Relaxed surfaces of Cu2ZnSiTeS3 (Cm)

Miller indices refer to the conventional cell with roughly a = 7.8 Å, b = 7.6 Å, c = 6.6 Å, beta = 124.9°. A slab's termination, or an adsorbate's site, needn't be the most stable one. Unless it was free, the lattice is the bulk crystal's, which may come from another functional.

A (001) slab (6 Cu, 9 S, 3 Si, 3 Te and 3 Zn atoms), relaxed in r2SCAN with the first 12 atoms held:
24
Lattice="5.405 0 0 -0.1118 5.4039 0 0 0 30.5556" pbc="T T F"
Cu 1.415 1.593 12.562
Cu 3.73 3.956 12.562
S 2.733 0.163 13.782
S 5.187 2.669 13.782
Si 4.018 1.359 15.07
Zn 1.101 4.215 15.061
S 5.234 0.168 16.392
Te 2.605 2.743 16.584
Cu 1.018 1.319 17.994
Cu 3.996 4.359 17.994
S 2.475 0.031 19.214
S 5.314 2.929 19.214
Cu 4.025 4.046 8.102
S 0.218 2.671 8.306
S 2.38 5.371 8.307
Zn 3.939 1.436 9.589
Si 1.323 3.998 9.623
S 2.551 2.806 10.959
Te -0.089 5.374 11.166
Zn 3.91 1.48 20.534
Si 1.214 4.105 20.488
S 2.252 2.691 21.714
Te 0.17 0.21 22.208
Cu 3.716 4.038 22.354

A (010) slab (6 Cu, 9 S, 3 Si, 3 Te and 3 Zn atoms), relaxed in r2SCAN:
24
Lattice="6.6116 0 0 -2.2089 6.3446 0 0 0 25.3322" pbc="T T F"
S 4.436 4.069 7.049
Cu 2.486 3.703 7.791
Te 5.574 0.83 8.507
Si 5.234 3.314 8.803
S 0.715 4.036 8.903
Zn 1.192 6.226 9.407
Cu 2.15 3.179 10.491
S 4.284 3.982 10.662
Cu 4.177 6.311 10.792
S 2.005 0.878 10.935
Si 3.124 0.208 12.666
S 5.227 0.772 12.666
Zn 5.237 3.136 12.666
Te 1.065 4.055 12.666
S 2.005 0.878 14.397
Cu 4.177 6.311 14.541
S 4.284 3.982 14.671
Cu 2.15 3.179 14.842
Zn 1.192 6.226 15.925
S 0.715 4.036 16.43
Si 5.234 3.314 16.529
Te 5.574 0.83 16.826
Cu 2.486 3.703 17.541
S 4.436 4.069 18.283

A (001) slab (6 Cu, 9 S, 3 Si, 3 Te and 3 Zn atoms), relaxed in r2SCAN with the first 8 atoms held:
24
Lattice="5.405 0 0 -0.1118 5.4039 0 0 0 29.1455" pbc="T T F"
Cu 1.415 1.593 12.562
Cu 3.73 3.956 12.562
S 2.733 0.163 13.782
S 5.187 2.669 13.782
Si 4.018 1.359 15.07
Zn 1.101 4.215 15.061
S 5.234 0.168 16.392
Te 2.605 2.743 16.584
Cu 0.744 0.963 7.639
Cu 4.346 4.64 7.639
S 0.02 2.871 8.27
S 2.424 5.325 8.27
Zn 3.974 1.402 9.535
Si 1.319 4.002 9.657
S 2.568 2.779 10.895
Te -0.093 5.386 11.178
Cu 1.015 1.314 18.019
Cu 4 4.362 18.019
S 2.474 0.028 19.191
S 5.317 2.93 19.191
Si 1.23 4.089 20.522
Zn 3.842 1.531 20.555
S 2.436 2.908 21.763
Te 5.349 0.055 22.088

A (001) slab (6 Cu, 9 S, 3 Si, 3 Te and 3 Zn atoms), relaxed in r2SCAN with the first 8 atoms held:
24
Lattice="5.405 0 0 -0.1118 5.4039 0 0 0 29.1455" pbc="T T F"
Cu 1.415 1.593 12.562
Cu 3.73 3.956 12.562
S 2.733 0.163 13.782
S 5.187 2.669 13.782
Si 4.018 1.359 15.07
Zn 1.101 4.215 15.061
S 5.234 0.168 16.392
Te 2.605 2.743 16.584
Cu 0.7 0.983 7.72
Cu 4.325 4.684 7.72
S 0.006 2.914 8.266
S 2.38 5.337 8.266
Zn 3.997 1.38 9.509
Si 1.313 4.008 9.657
S 2.572 2.775 10.876
Te -0.091 5.383 11.192
Cu 1.015 1.314 18.021
Cu 4.001 4.362 18.021
S 2.475 0.027 19.195
S 5.317 2.929 19.195
Si 1.229 4.09 20.523
Zn 3.841 1.532 20.566
S 2.432 2.912 21.768
Te 5.355 0.049 22.091

A (110) slab (12 Cu, 18 S, 6 Si, 6 Te and 6 Zn atoms), relaxed in r2SCAN with the first 18 atoms held:
48
Lattice="6.6116 0 0 -2.2089 9.8729 0 0 0 28.8432" pbc="T T F"
Zn 5.275 2.068 11.991
Zn 0.865 7.004 11.991
Te 1.114 2.621 12.651
Te 3.316 7.558 12.651
Cu 2.195 0.402 13.316
Cu 4.396 5.338 13.316
S 4.304 1.057 13.941
S -0.106 5.993 13.941
Si 0.999 4.22 14.557
Si 3.2 9.156 14.557
S 3.055 4.634 15.051
S -1.355 9.571 15.051
Cu 4.396 2.803 15.442
Cu -0.014 7.74 15.442
S -0.106 3.305 16.196
S 2.095 8.242 16.196
Zn 0.865 1.209 16.852
Zn 3.067 6.145 16.852
Te 1.208 8.612 7.455
Te 5.528 3.954 7.554
Zn -0.311 6.562 7.774
Cu 0.011 2.005 8.88
S 2.23 1.962 8.894
Cu 2.112 6.712 8.884
S 4.362 6.89 9.204
Si 3.172 0.199 9.591
Si 5.315 5.032 9.786
S 5.281 0.649 10.087
S 0.832 5.46 10.262
Cu 2.139 3.557 10.5
Cu 4.38 8.712 10.619
S -0.055 9.11 11.273
S 4.236 4.101 11.382
Te 3.324 1.765 17.535
Te -1.104 6.656 17.503
Cu -0.117 4.409 18.285
Cu 2.116 9.359 18.294
S 2.056 5.152 18.74
S 6.506 0.187 18.756
Si 3.286 3.492 19.419
Si -1.356 8.185 19.484
Cu 0.143 2.115 19.892
Cu 2.518 6.945 19.96
S 0.784 8.419 20.027
S 5.264 3.773 20.089
Zn 2.899 0.73 20.202
S 2.103 2.618 21.01
S 4.263 7.551 21.15

A (111) slab (8 Cu, 12 S, 4 Si, 4 Te and 4 Zn atoms), relaxed in r2SCAN with the first 13 atoms held:
32
Lattice="5.405 0 0 2.6005 9.7042 0 0 0 25.7109" pbc="T T F"
Si 3.968 2.57 10.584
S 2.799 0.764 10.918
Cu 6.856 8.718 11.208
Te 5.269 6.749 11.58
Zn 1.368 4.676 12.017
S 5.253 2.841 12.321
Cu 1.166 0.973 12.531
S 2.64 8.776 13.18
Si 3.856 7.048 13.608
S 2.687 5.242 13.943
Cu 4.144 3.492 14.233
Te 2.557 1.522 14.604
Zn 6.661 9.154 15.042
S 5.343 9.354 7.232
S 5.56 5.895 7.689
Si 6.247 7.787 8.145
Te 5.146 2.225 8.39
Cu 6.537 4.262 8.801
Zn 1.405 0.352 8.992
S 2.587 8.006 9.317
Cu 4.062 6.202 9.408
S 2.812 4.358 10.204
S 5.206 7.265 15.304
Cu 6.857 5.562 15.899
S 5.375 3.662 16.158
Si 1.085 1.859 16.601
Cu 3.609 7.604 16.786
S 2.633 9.672 16.934
Zn 3.492 4.046 17.514
Cu 3.746 0.85 17.874
Te 2.326 6.124 18.258
S 2.195 2.207 18.4
